Relaxed surfaces of GaTi3 (P63/mmc)

Miller indices refer to the conventional cell with roughly a = 5.7 Å, c = 4.6 Å. A slab's termination, or an adsorbate's site, needn't be the most stable one. Unless it was free, the lattice is the bulk crystal's, which may come from another functional.

A (0001) slab (6 Ga and 18 Ti atoms), relaxed in r2SCAN:
24
Lattice="5.6835 0 0 -2.8418 4.9221 0 0 0 26.2504" pbc="T T F"
Ga 2.842 1.641 7.337
Ti 0 1.689 7.413
Ti -1.379 4.078 7.413
Ti 1.379 4.078 7.413
Ti 1.449 0.837 9.627
Ti 4.234 0.837 9.627
Ti 2.842 3.249 9.627
Ga 0 3.281 9.675
Ga 2.842 1.641 11.962
Ti 0 1.68 11.988
Ti -1.387 4.082 11.988
Ti 1.387 4.082 11.988
Ti 1.455 0.84 14.262
Ti 4.229 0.84 14.262
Ti 2.842 3.242 14.262
Ga 0 3.281 14.288
Ga 2.842 1.641 16.575
Ti 0 1.674 16.623
Ti -1.392 4.085 16.623
Ti 1.392 4.085 16.623
Ti 1.463 0.844 18.837
Ti 4.221 0.844 18.837
Ti 2.842 3.233 18.837
Ga 0 3.281 18.914

A (10-10) slab (6 Ga and 18 Ti atoms), relaxed in r2SCAN:
24
Lattice="4.6202 0 0 0 5.6835 0 0 0 27.9039" pbc="T T F"
Ti 1.155 0 7.32
Ga 1.155 2.842 7.438
Ti 3.465 1.421 8.187
Ti 3.465 4.262 8.187
Ti 1.155 1.427 9.887
Ti 1.155 4.256 9.887
Ga 3.465 2.842 10.636
Ti 3.465 0 10.721
Ga 1.155 0 12.325
Ti 1.155 2.842 12.266
Ti 3.465 1.389 13.104
Ti 3.465 4.294 13.104
Ti 1.155 1.389 14.8
Ti 1.155 4.294 14.8
Ga 3.465 0 15.579
Ti 3.465 2.842 15.638
Ti 1.155 0 17.183
Ga 1.155 2.842 17.268
Ti 3.465 1.427 18.017
Ti 3.465 4.256 18.017
Ti 1.155 1.421 19.717
Ti 1.155 4.262 19.717
Ga 3.465 2.842 20.466
Ti 3.465 0 20.584

A (20-21) slab (10 Ga and 30 Ti atoms), relaxed in r2SCAN:
40
Lattice="5.6835 0 0 2.8418 10.4695 0 0 0 23.785" pbc="T T F"
Ti 2.842 4.544 7.41
Ga 5.684 4.725 7.411
Ti 4.26 9.907 7.435
Ti 7.107 9.907 7.435
Ga 2.842 1.775 7.745
Ti 5.684 1.897 7.701
Ti 4.221 6.994 7.781
Ti 7.146 6.994 7.781
Ti 1.455 3.492 9.491
Ti 4.228 3.492 9.491
Ga 5.684 8.71 9.51
Ti 2.842 8.677 9.579
Ti 1.435 0.624 9.92
Ti 4.248 0.624 9.92
Ga 2.842 5.882 9.895
Ti 5.684 5.95 9.887
Ti 5.684 2.248 11.734
Ga 2.842 2.285 11.691
Ti 4.233 7.541 11.698
Ti 7.134 7.541 11.698
Ti 1.451 4.692 12.087
Ti 4.233 4.692 12.087
Ga 2.842 9.948 12.094
Ti 5.684 9.985 12.051
Ti 1.407 1.14 13.865
Ti 4.277 1.14 13.865
Ti 5.684 6.283 13.898
Ga 2.842 6.351 13.89
Ti 2.842 3.556 14.206
Ga 5.684 3.523 14.275
Ti 4.228 8.741 14.294
Ti 7.139 8.741 14.294
Ti 1.463 5.239 16.004
Ti 4.221 5.239 16.004
Ga 2.842 10.458 16.04
Ti 5.684 10.336 16.084
Ti 1.424 2.327 16.35
Ti 4.26 2.327 16.35
Ga 5.684 7.509 16.374
Ti 2.842 7.689 16.375

A (30-31) slab (14 Ga and 42 Ti atoms), relaxed in r2SCAN:
56
Lattice="5.6835 0 0 2.8418 14.7085 0 0 0 24.8235" pbc="T T F"
Ti 4.285 9.633 7.477
Ti 7.082 9.633 7.477
Ti 2.842 11.975 7.481
Ga 5.684 11.996 7.474
Ti 2.842 4.336 8.188
Ga 5.684 4.52 8.154
Ti 1.461 6.818 8.233
Ti 4.223 6.818 8.233
Ti 5.684 1.795 8.767
Ga 2.842 1.619 8.905
Ti 4.272 13.905 8.935
Ti 7.095 13.905 8.935
Ga 5.684 8.742 9.706
Ti 2.842 8.752 9.764
Ti 4.302 11.163 9.803
Ti 7.065 11.163 9.803
Ti 1.451 3.566 10.375
Ti 4.233 3.566 10.375
Ga 2.842 6.005 10.468
Ti 5.684 6.058 10.464
Ti 1.416 0.788 11.217
Ti 4.267 0.788 11.217
Ti 2.842 13.028 11.323
Ga 5.684 13.094 11.257
Ti 4.227 7.91 12.018
Ti 7.14 7.91 12.018
Ga 2.842 10.352 12.107
Ti 5.684 10.369 12.051
Ga 2.842 2.709 12.716
Ti 5.684 2.692 12.772
Ti 1.456 5.152 12.805
Ti 4.227 5.152 12.805
Ti 2.842 0.034 13.501
Ti 4.267 12.273 13.606
Ti 7.1 12.273 13.606
Ga 2.842 14.675 13.567
Ti 5.684 7.004 14.36
Ga 2.842 7.056 14.355
Ti 4.233 9.496 14.449
Ti 7.134 9.496 14.449
Ti 1.381 1.898 15.021
Ti 4.302 1.898 15.021
Ti 2.842 4.309 15.059
Ga 5.684 4.319 15.118
Ga 2.842 11.442 15.918
Ti 4.253 13.864 15.888
Ti 7.114 13.864 15.888
Ti 5.684 11.266 16.057
Ti 1.461 6.243 16.591
Ti 4.223 6.243 16.591
Ti 2.842 8.725 16.636
Ga 5.684 8.542 16.67
Ti 2.842 1.087 17.343
Ga 5.684 1.065 17.349
Ti 1.399 3.429 17.346
Ti 4.285 3.429 17.346
